Relaxed crystal structures

LuNi2Si2 (P4/nmm), no spin, relaxed in r2SCAN:
{"group": "P4/nmm", "origin": 2, "cell": {"a": 3.861, "c": 9.479}, "sites": [["Lu", "2c", 0.25, 0.25, 0.7499], ["Si", "2a", 0.75, 0.25, 0], ["Ni", "2c", 0.25, 0.25, 0.1288], ["Ni", "2b", 0.75, 0.25, 0.5], ["Si", "2c", 0.25, 0.25, 0.3685]]}

HfNi2Be2 (I4/mmm), relaxed in r2SCAN:
{"group": "I4/mmm", "cell": {"a": 3.559, "c": 9.07}, "sites": [["Hf", "2a", 0, 0, 0], ["Ni", "4d", 0, 0.5, 0.25], ["Be", "4e", 0, 0, 0.3817]]}

TiNi2B2 (I4/mmm), relaxed in r2SCAN:
{"group": "I4/mmm", "cell": {"a": 3.311, "c": 8.546}, "sites": [["Ti", "2a", 0, 0, 0], ["Ni", "4d", 0, 0.5, 0.25], ["B", "4e", 0, 0, 0.3995]]}
